Relaxed structures from a DFT study of the reaction Ge2H6(g) → GeH3* + GeH3* (dissociative adsorption) at the two atoms of one dimer (bare Si and bare Si) on otherwise H-covered Si(001)-2×1, with one Ge atom in the nearest like top site that isn't bonded to the site

They can include metastable forms and reference structures, such as a clean host or a free molecule. Learned potentials proposed many of the starting structures, and made any amorphous part.

A slab (Ge3H52Si111), relaxed in r2SCAN+rVV10 with the first 64 atoms held:
166
Lattice="15.3748 0 0 0 15.3748 0 0 0 27.5" pbc="T T F"
H 1.922 0.789 6
H 5.766 0.789 6
H 9.609 0.789 6
H 13.453 0.789 6
H 1.922 3.055 6
H 5.766 3.055 6
H 9.609 3.055 6
H 13.453 3.055 6
H 1.922 4.633 6
H 5.766 4.633 6
H 9.609 4.633 6
H 13.453 4.633 6
H 1.922 6.899 6
H 5.766 6.899 6
H 9.609 6.899 6
H 13.453 6.899 6
H 1.922 8.476 6
H 5.766 8.476 6
H 9.609 8.476 6
H 13.453 8.476 6
H 1.922 10.742 6
H 5.766 10.742 6
H 9.609 10.742 6
H 13.453 10.742 6
H 1.922 12.32 6
H 5.766 12.32 6
H 9.609 12.32 6
H 13.453 12.32 6
H 1.922 14.586 6
H 5.766 14.586 6
H 9.609 14.586 6
H 13.453 14.586 6
Si 1.922 1.922 6.968
Si 5.766 1.922 6.968
Si 9.609 1.922 6.968
Si 13.453 1.922 6.968
Si 1.922 5.766 6.968
Si 5.766 5.766 6.968
Si 9.609 5.766 6.968
Si 13.453 5.766 6.968
Si 1.922 9.609 6.968
Si 5.766 9.609 6.968
Si 9.609 9.609 6.968
Si 13.453 9.609 6.968
Si 1.922 13.453 6.968
Si 5.766 13.453 6.968
Si 9.609 13.453 6.968
Si 13.453 13.453 6.968
Si 0 1.922 8.327
Si 3.844 1.922 8.327
Si 7.687 1.922 8.327
Si 11.531 1.922 8.327
Si 0 5.766 8.327
Si 3.844 5.766 8.327
Si 7.687 5.766 8.327
Si 11.531 5.766 8.327
Si 0 9.609 8.327
Si 3.844 9.609 8.327
Si 7.687 9.609 8.327
Si 11.531 9.609 8.327
Si 0 13.453 8.327
Si 3.844 13.453 8.327
Si 7.687 13.453 8.327
Si 11.531 13.453 8.327
Si 3.877 0 9.684
Si 7.657 0 9.685
Si 11.566 0 9.683
Si 15.344 -0.001 9.682
Si 3.874 3.844 9.685
Si 7.653 3.843 9.681
Si 11.564 3.843 9.685
Si 15.336 3.845 9.687
Si 3.875 7.688 9.683
Si 7.662 7.687 9.685
Si 11.569 7.688 9.685
Si 15.34 7.688 9.685
Si 3.873 11.531 9.683
Si 7.653 11.532 9.681
Si 11.566 11.532 9.683
Si 15.336 11.529 9.687
Si 9.608 11.536 10.948
Si 1.923 0 10.958
Si 9.613 0 10.959
Si 1.919 3.845 10.958
Si 9.606 3.838 10.953
Si 1.921 7.688 10.958
Si 9.617 7.688 10.962
Si 1.919 11.53 10.958
Si 5.768 -0.001 11.126
Si 5.766 3.841 11.124
Si 13.448 3.853 11.136
Si 5.769 7.689 11.118
Si 13.456 7.689 11.132
Si 5.764 11.533 11.122
Si 13.448 11.521 11.136
Si 13.456 15.373 11.123
Si 1.921 1.922 12.274
Si 9.612 1.921 12.274
Si 1.918 5.766 12.275
Si 9.649 5.759 12.271
Si 1.918 9.608 12.276
Si 9.646 9.619 12.269
Si 1.922 13.452 12.274
Si 9.616 13.452 12.27
Si 5.766 1.921 12.53
Si 13.455 1.919 12.521
Si 5.759 5.77 12.519
Si 13.433 5.775 12.544
Si 5.76 9.608 12.52
Si 13.431 9.601 12.547
Si 5.767 13.451 12.528
Si 13.453 13.451 12.525
Si 7.802 5.751 13.736
Si 7.801 9.65 13.742
Si 0.108 1.922 13.766
Si 3.734 1.921 13.768
Si 7.798 1.902 13.766
Si 11.428 1.922 13.764
Si 0.103 5.769 13.767
Si 3.733 5.765 13.768
Si 11.413 5.848 13.812
Si 11.407 9.53 13.811
Si 0.103 9.606 13.768
Si 3.734 9.61 13.767
Si 7.802 13.449 13.761
Si 11.426 13.444 13.768
Si 0.109 13.451 13.767
Si 3.735 13.453 13.767
Si 8.689 7.7 14.687
Si 0.717 -0.001 14.985
Si 3.125 -0.001 14.987
Si 0.714 3.846 14.984
Si 3.123 3.843 14.986
Ge 8.441 3.839 15.025
Si 10.888 3.865 14.977
Si 0.718 7.687 14.99
Si 3.127 7.688 14.986
Si 0.716 11.528 14.986
Si 3.124 11.531 14.986
Si 8.436 11.541 14.985
Si 10.844 11.506 14.978
Si 8.412 15.363 14.987
Si 10.82 15.372 14.983
Si 10.988 7.689 15.279
H 7.728 7.564 16.19
H 0.184 0 16.38
H 3.661 0 16.381
H 11.352 -0.001 16.379
H 0.184 3.843 16.38
H 3.66 3.845 16.38
H 11.415 3.826 16.374
H 7.858 3.869 16.45
H 0.19 7.686 16.387
H 3.671 7.688 16.379
H 0.185 11.531 16.382
H 3.662 11.529 16.38
H 7.873 11.533 16.369
H 11.352 11.533 16.384
H 7.873 15.363 16.38
H 8.817 9.299 17.585
Ge 8.017 8.013 17.711
H 10.031 5.469 17.769
H 6.597 8.308 18.196
Ge 9.116 6.154 18.765
H 8.039 5.2 19.262
H 9.913 6.693 19.944

A slab (Ge3H52Si111), relaxed in r2SCAN+rVV10 with the first 64 atoms held:
166
Lattice="15.3748 0 0 0 15.3748 0 0 0 27.5" pbc="T T F"
H 1.922 0.789 6
H 5.766 0.789 6
H 9.609 0.789 6
H 13.453 0.789 6
H 1.922 3.055 6
H 5.766 3.055 6
H 9.609 3.055 6
H 13.453 3.055 6
H 1.922 4.633 6
H 5.766 4.633 6
H 9.609 4.633 6
H 13.453 4.633 6
H 1.922 6.899 6
H 5.766 6.899 6
H 9.609 6.899 6
H 13.453 6.899 6
H 1.922 8.476 6
H 5.766 8.476 6
H 9.609 8.476 6
H 13.453 8.476 6
H 1.922 10.742 6
H 5.766 10.742 6
H 9.609 10.742 6
H 13.453 10.742 6
H 1.922 12.32 6
H 5.766 12.32 6
H 9.609 12.32 6
H 13.453 12.32 6
H 1.922 14.586 6
H 5.766 14.586 6
H 9.609 14.586 6
H 13.453 14.586 6
Si 1.922 1.922 6.968
Si 5.766 1.922 6.968
Si 9.609 1.922 6.968
Si 13.453 1.922 6.968
Si 1.922 5.766 6.968
Si 5.766 5.766 6.968
Si 9.609 5.766 6.968
Si 13.453 5.766 6.968
Si 1.922 9.609 6.968
Si 5.766 9.609 6.968
Si 9.609 9.609 6.968
Si 13.453 9.609 6.968
Si 1.922 13.453 6.968
Si 5.766 13.453 6.968
Si 9.609 13.453 6.968
Si 13.453 13.453 6.968
Si 0 1.922 8.327
Si 3.844 1.922 8.327
Si 7.687 1.922 8.327
Si 11.531 1.922 8.327
Si 0 5.766 8.327
Si 3.844 5.766 8.327
Si 7.687 5.766 8.327
Si 11.531 5.766 8.327
Si 0 9.609 8.327
Si 3.844 9.609 8.327
Si 7.687 9.609 8.327
Si 11.531 9.609 8.327
Si 0 13.453 8.327
Si 3.844 13.453 8.327
Si 7.687 13.453 8.327
Si 11.531 13.453 8.327
Si 3.875 -0.001 9.682
Si 7.654 0 9.684
Si 11.563 -0.001 9.683
Si 15.341 0 9.685
Si 3.883 3.846 9.689
Si 7.653 3.844 9.684
Si 11.564 3.843 9.683
Si 15.344 3.844 9.685
Si 3.879 7.687 9.685
Si 7.65 7.686 9.685
Si 11.558 7.687 9.684
Si 15.344 7.687 9.683
Si 3.882 11.529 9.687
Si 7.652 11.532 9.682
Si 11.566 11.532 9.68
Si 15.346 11.532 9.683
Si 9.611 11.54 10.946
Si 1.921 0 10.958
Si 1.924 3.845 10.959
Si 9.609 3.838 10.955
Si 1.923 7.687 10.959
Si 9.604 7.685 10.96
Si 1.925 11.53 10.958
Si 9.609 15.373 10.958
Si 13.451 -0.001 11.126
Si 13.452 3.842 11.125
Si 5.772 3.854 11.139
Si 5.763 7.689 11.132
Si 13.451 7.687 11.117
Si 5.77 11.522 11.136
Si 13.455 11.536 11.121
Si 5.762 15.372 11.122
Si 1.92 1.923 12.274
Si 9.603 1.919 12.272
Si 1.924 5.767 12.277
Si 9.571 5.759 12.275
Si 1.926 9.609 12.275
Si 9.565 9.618 12.259
Si 1.922 13.453 12.274
Si 9.605 13.451 12.273
Si 5.761 1.919 12.522
Si 13.451 1.921 12.528
Si 5.786 5.778 12.549
Si 13.455 5.77 12.522
Si 5.787 9.601 12.546
Si 13.461 9.608 12.514
Si 5.765 13.451 12.524
Si 13.45 13.452 12.53
Si 11.414 9.65 13.72
Si 0.107 1.921 13.767
Si 3.733 1.922 13.767
Si 7.788 1.901 13.758
Si 11.417 1.918 13.764
Si 11.416 5.739 13.751
Si 0.107 5.767 13.771
Si 3.74 5.77 13.769
Si 7.808 5.875 13.813
Si 7.811 9.534 13.81
Si 0.109 9.611 13.767
Si 3.741 9.607 13.767
Si 7.793 13.44 13.765
Si 0.108 13.453 13.767
Si 3.735 13.452 13.767
Si 11.417 13.45 13.769
Si 10.523 7.703 14.68
Si 0.717 0 14.987
Si 3.125 0 14.986
Si 0.718 3.843 14.986
Si 3.127 3.847 14.986
Si 10.807 3.832 14.989
Ge 8.359 3.864 15.003
Si 0.72 7.69 14.985
Si 3.127 7.689 14.99
Si 0.719 11.533 14.986
Si 3.128 11.529 14.986
Si 8.374 11.506 14.975
Si 10.781 11.531 14.983
Si 8.395 15.362 14.982
Si 10.803 15.372 14.988
Si 8.231 7.704 15.29
H 11.424 7.961 16.207
H 0.181 -0.001 16.381
H 3.658 0.001 16.381
H 11.341 0.001 16.381
H 0.18 3.844 16.381
H 3.657 3.843 16.382
H 7.831 3.817 16.447
H 11.377 3.836 16.372
H 0.183 7.694 16.381
H 3.652 7.69 16.388
H 0.181 11.529 16.38
H 3.658 11.532 16.382
H 7.865 11.532 16.38
H 11.341 11.493 16.369
H 7.861 15.368 16.377
H 13.074 6.192 16.709
Ge 12.102 7.135 17.404
H 9.417 5.349 17.705
H 12.856 8.252 18.121
Ge 10.304 6.142 18.643
H 9.528 7.261 19.318
H 10.934 5.231 19.69
